Relaxed structures from a DFT study of gaseous HfCl4(AsH3); name: (arsine)tetrachlorohafnium

They can include metastable forms and fragments. An ion may have rearranged or come apart. Learned potentials proposed many of the starting structures.

The neutral form of HfCl4(AsH3) (1 As, 4 Cl, 3 H and 1 Hf atoms, singlet), relaxed in ωB97X-D3(BJ):
9
pbc="F F F"
Hf -0.024 -0.772 -1.166
Cl -1.133 -2.22 0.311
Cl -1.209 1.124 -1.882
Cl -0.065 -2.046 -3.123
Cl 2.293 -0.532 -0.868
As 0.025 0.809 1.227
H 0.701 0.263 2.453
H 0.687 2.156 1.191
H -1.275 1.219 1.856

The cation of HfCl4(AsH3) (1 As, 4 Cl, 3 H and 1 Hf atoms, charge +1, doublet), relaxed in ωB97X-D3(BJ):
9
pbc="F F F"
Hf 0.087 -0.897 -1.379
Cl -0.972 -1.987 0.391
Cl -1.081 1.108 -1.622
Cl 0.21 -2.141 -3.29
Cl 2.165 -0.262 -0.529
As -0.08 0.829 1.276
H 0.622 0.14 2.4
H 0.554 2.166 1.078
H -1.503 1.043 1.676

The anion of HfCl4(AsH3) (1 As, 4 Cl, 3 H and 1 Hf atoms, charge -1, doublet), relaxed in ωB97X-D3(BJ):
9
pbc="F F F"
Hf -0.023 -0.728 -1.128
Cl -0.921 -2.387 0.422
Cl 0.075 1.492 -2.137
Cl -0.878 -1.818 -3.111
Cl 2.35 -0.995 -0.615
As -0.097 0.783 1.161
H 1.078 1.05 2.105
H -0.524 2.225 1.056
H -1.06 0.378 2.248

The neutral form of HfCl3(AsH3) (1 As, 3 Cl, 3 H and 1 Hf atoms, doublet), relaxed in ωB97X-D3(BJ):
8
pbc="F F F"
Hf -0.727 0.549 1.206
Cl -1.839 1.807 -0.459
Cl -2.199 -0.093 2.907
Cl 1.484 0.755 2.02
As 0.567 -0.534 -0.987
H 1.489 0.319 -1.819
H 1.489 -1.699 -0.77
H -0.265 -1.104 -2.098

The cation of HfCl3(AsH3) (1 As, 3 Cl, 3 H and 1 Hf atoms, charge +1, singlet), relaxed in ωB97X-D3(BJ):
8
pbc="F F F"
Hf -0.464 0.955 1.017
Cl -1.483 2.466 -0.359
Cl -1.808 -0.415 2.253
Cl 1.544 1.549 1.927
As 0.401 -0.829 -0.879
H 1.335 -0.266 -1.898
H 1.147 -2.009 -0.35
H -0.671 -1.451 -1.71

The anion of HfCl3(AsH3) (1 As, 3 Cl, 3 H and 1 Hf atoms, charge -1, singlet), relaxed in ωB97X-D3(BJ):
8
pbc="F F F"
Hf -0.912 0.472 1.088
Cl -1.994 1.548 -0.804
Cl -2.585 -0.145 2.674
Cl 1.212 0.721 2.245
As 0.733 -0.39 -0.876
H 1.78 0.365 -1.763
H 1.687 -1.499 -0.516
H 0.08 -1.072 -2.049
